Relaxed surfaces of LiBiSiO4 (Pna21)

Miller indices refer to the conventional cell with roughly a = 7.8 Å, b = 18.5 Å, c = 4.9 Å. A slab's termination, or an adsorbate's site, needn't be the most stable one. Unless it was free, the lattice is the bulk crystal's, which may come from another functional.

A (010) slab (8 Bi, 8 Li, 32 O and 8 Si atoms), relaxed in r2SCAN:
56
Lattice="4.9139 0 0 0 7.784 0 0 0 33.5247" pbc="T T F"
O 3.298 1.595 7.284
Bi 4.819 0.065 7.94
Si 2.669 1.787 8.751
O 1.055 1.552 8.871
O 0.574 6.205 9.386
O 3.451 0.514 9.528
O 3.01 3.104 9.641
Li 2.179 4.776 9.866
Si 0.016 5.938 10.885
O 3.328 5.815 11.036
Li 2.451 7.531 10.97
Bi 4.564 2.461 11.208
O 0.741 4.505 11.384
O 0.738 6.959 11.938
O 3.202 0.846 12.353
O 3.137 3.337 12.758
Bi 2.103 5.383 13.066
O 0.861 1.975 13.242
Li 4.893 0.265 13.286
Si 2.465 1.922 13.318
O 0.555 4.647 14.638
O 3.008 1.724 14.848
Li 4.873 2.73 14.797
O 0.788 7.289 14.864
O 3.352 6.117 15.426
Si 0.045 5.95 15.488
Bi 2.194 0.372 16.295
O 0.607 1.944 16.498
O 0.607 5.836 17.026
Bi 2.194 4.264 17.23
Si 0.045 2.058 18.037
O 3.352 2.225 18.099
O 0.788 3.397 18.66
O 3.008 5.616 18.677
Li 4.873 6.622 18.728
O 0.555 0.755 18.887
Li 4.893 4.157 20.239
Si 2.465 5.814 20.206
O 0.861 5.867 20.283
Bi 2.103 1.49 20.458
O 3.137 7.229 20.767
O 3.202 4.738 21.172
O 0.738 3.067 21.587
O 0.741 0.613 22.141
Bi 4.564 6.353 22.316
O 3.328 1.923 22.489
Si 0.016 2.046 22.639
Li 2.451 3.639 22.555
Li 2.179 0.884 23.659
O 3.01 6.996 23.883
O 3.451 4.406 23.997
O 0.574 2.313 24.139
O 1.055 5.444 24.653
Si 2.669 5.679 24.774
Bi 4.819 3.957 25.585
O 3.298 5.487 26.241

A (100) slab (16 Bi, 16 Li, 64 O and 16 Si atoms), relaxed in r2SCAN:
112
Lattice="4.9139 0 0 0 18.514 0 0 0 29.5399" pbc="T T F"
Li 0.462 10.104 6.928
O 0.646 0.911 7.309
O 3.766 9.794 7.546
Bi 2.69 13.377 7.627
O 0.579 16.269 7.687
O 2.8 6.954 7.978
O 1.466 11.124 7.989
Bi 1.971 17.902 7.957
Li 2.22 2.803 8.484
Si 2.863 10.582 8.606
O 0.866 13.743 8.553
O 3.285 1.193 8.837
Si 4.892 1.248 8.783
O 3.475 14.971 8.785
Si 0.189 15.233 8.862
O 2.934 4.394 9.011
Si 2.3 5.903 9.105
O 3.501 12.066 9.058
Bi 4.323 7.903 9.186
O 0.501 2.687 9.311
O 0.693 5.857 9.257
Li 0.416 12.042 9.484
O 0.79 0.073 9.664
O 2.782 9.617 9.926
O 0.655 15.665 10.336
O 3.088 6.516 10.449
Bi 4.47 4.223 10.541
Li 2.459 1.086 10.609
Li 0.056 17.367 11.009
O 0.535 8.634 11.374
O 0.687 11.9 11.418
Bi 2.312 14.288 11.366
O 2.962 2.698 11.508
O 3.287 18.26 11.633
Bi 2.054 10.03 12.067
Li 2.361 6.519 12.255
O 3.072 15.802 12.643
Si 2.521 17.346 12.727
O 0.92 17.442 12.711
Si 4.867 8.067 12.816
Si 0.094 12.624 12.769
O 3.391 12.731 12.767
O 0.742 14.153 12.812
Si 2.401 3.303 12.916
O 3.256 8.166 12.851
O 0.781 3.315 12.998
O 2.973 4.845 13.037
O 0.455 6.521 13.004
Bi 4.591 0.992 13.384
Li 0.026 15.896 13.491
O 0.757 9.022 13.854
O 0.687 11.926 14.121
O 3.052 2.453 14.162
O 3.119 17.921 14.168
Bi 4.61 5.093 14.433
Li 2.433 8.182 14.593
Li 4.89 10.332 14.947
Bi 2.154 13.421 15.107
O 0.662 0.593 15.372
O 3.144 6.588 15.419
O 0.595 16.061 15.378
O 3.214 9.492 15.686
Li 2.483 2.618 16.049
Bi 2.134 17.522 16.156
O 2.912 11.993 16.536
O 0.516 13.669 16.503
O 3.238 15.199 16.542
Si 4.857 15.211 16.624
O 3.199 4.361 16.728
O 0.799 10.348 16.689
Si 2.41 10.447 16.724
O 3.377 1.072 16.829
Si 0.064 1.168 16.813
O 0.935 5.783 16.773
Si 2.551 5.89 16.771
O 0.615 2.712 16.897
Li 4.818 11.995 17.285
Bi 4.511 8.484 17.473
O 0.83 0.254 17.907
O 0.505 15.816 18.032
O 3.144 6.614 18.122
Bi 4.769 4.226 18.174
O 2.992 9.88 18.166
Li 2.512 1.147 18.531
Li 0.002 17.428 18.931
Bi 2.013 14.291 18.999
O 0.631 11.998 19.091
O 3.112 2.849 19.204
O 0.325 8.897 19.614
O 3.247 18.441 19.876
Li 2.873 6.472 20.056
O 2.958 15.827 20.229
O 3.15 12.657 20.283
Bi 1.866 10.611 20.354
Si 4.757 12.611 20.435
O 1.044 6.448 20.482
O 0.477 14.12 20.529
Si 2.646 3.281 20.678
O 0.828 17.321 20.703
O 1.018 3.543 20.755
Si 2.435 17.266 20.757
Si 0.406 7.932 20.934
O 3.323 4.771 20.987
Li 4.677 15.712 21.056
Bi 4.427 0.612 21.583
O 3.923 7.39 21.551
O 0.343 11.56 21.562
O 3.036 2.245 21.853
Bi 0.233 5.137 21.913
O 1.309 8.72 21.994
O 3.103 17.603 22.231
Li 2.919 8.41 22.612

A (110) slab (16 Bi, 16 Li, 64 O and 16 Si atoms), relaxed in r2SCAN:
112
Lattice="4.9139 0 0 0 20.0838 0 0 0 29.4495" pbc="T T F"
O 0.914 2.276 7.56
O 0.316 14.009 7.594
O 4.852 16.773 7.752
Li 0.022 18.501 7.817
Bi 2.019 12.861 8.206
O 0.925 10.852 8.317
Si 4.668 15.316 8.385
Si 0.247 3.181 8.737
O 0.621 4.776 8.696
Bi 2.235 1.166 8.831
O 3.106 14.991 8.828
O 3.584 2.965 8.937
O 0.467 19.689 9.175
Bi 4.803 6.616 9.307
Si 0.176 11.198 9.709
O 3.494 11.301 9.718
O 0.563 15.422 9.84
Bi 2.102 16.812 9.78
Li 2.403 9.754 9.864
O 1.099 2.57 10.054
O 0.961 12.613 10.132
Li 2.63 3.859 10.272
O 3.29 5.696 10.424
Si 0.028 19.386 10.724
O 3.181 8.241 10.813
O 0.712 10.094 10.827
Li 4.905 14.053 10.917
O 3.337 19.611 10.875
O 0.955 6.699 11.126
Li 2.549 11.949 11.227
O 0.589 17.939 11.236
Si 2.57 6.852 11.386
Li 0.094 2.089 11.648
O 2.901 16.217 11.692
O 0.772 0.357 11.758
O 3.34 3.247 11.946
O 3.262 13.544 11.867
Si 2.465 14.837 12.439
Bi 4.718 9.223 12.536
Li 4.878 16.56 12.506
O 0.863 14.706 12.551
O 3.252 10.753 12.674
O 2.903 6.561 12.943
Bi 2.218 19.396 12.898
Bi 4.604 4.834 13.066
Si 2.541 2.699 13.26
O 0.931 2.867 13.263
O 3.027 1.212 13.661
Bi 4.56 13.153 13.804
O 0.912 10.592 13.936
O 3.141 14.897 13.958
Si 2.52 10.65 14.169
O 3.197 3.75 14.387
O 0.484 17.192 14.392
Li 4.903 1.574 14.604
O 0.671 19.859 14.645
Li 2.446 7.476 14.846
O 3.128 9.276 14.805
O 0.74 5.3 15.062
O 2.941 11.942 15.058
Si 0.063 18.485 15.28
O 0.684 14.238 15.492
O 3.369 18.543 15.514
Bi 2.103 15.982 15.645
O 0.57 7.839 15.788
O 3.388 6.183 16.187
Si 0.084 6.351 16.19
Bi 2.147 4.217 16.384
O 0.446 2.489 16.507
Bi 4.675 9.739 16.552
O 0.795 18.382 16.775
Li 2.421 12.575 16.944
O 3.32 14.429 16.899
Bi 2.261 19.912 16.913
Si 0.008 14.297 17.01
O 0.883 5.804 17.503
O 0.805 15.59 17.582
O 3.229 8.694 17.691
Li 2.551 6.961 17.802
O 0.444 12.918 17.758
Si 0.113 2.198 18.064
O 3.046 11.195 18.213
Li 0.092 17.185 18.223
O 3.412 2.351 18.324
Li 2.448 15.081 18.533
O 0.724 0.809 18.637
O 0.88 9.523 18.574
O 3.169 19.04 18.623
Si 2.485 9.749 18.726
O 0.833 3.355 19.026
Li 0.173 5.192 19.177
O 3.418 16.522 19.318
O 3.556 6.481 19.396
O 3.02 13.713 19.61
Li 4.86 19.38 19.585
Bi 4.558 12.322 19.669
O 1.037 17.833 19.732
Si 2.633 17.937 19.74
Bi 2.346 2.435 20.142
O 2.924 9.445 20.274
O 1.127 6.085 20.513
Bi 4.692 7.885 20.618
O 0.649 14.144 20.622
Si 2.704 5.87 20.713
O 3.078 4.274 20.753
Si 2.211 13.818 21.065
O 3.382 18.283 21.132
Bi 4.476 16.273 21.244
Li 2.479 10.634 21.632
O 2.395 12.361 21.697
O 3.371 6.774 21.889
O 2.773 15.125 21.855
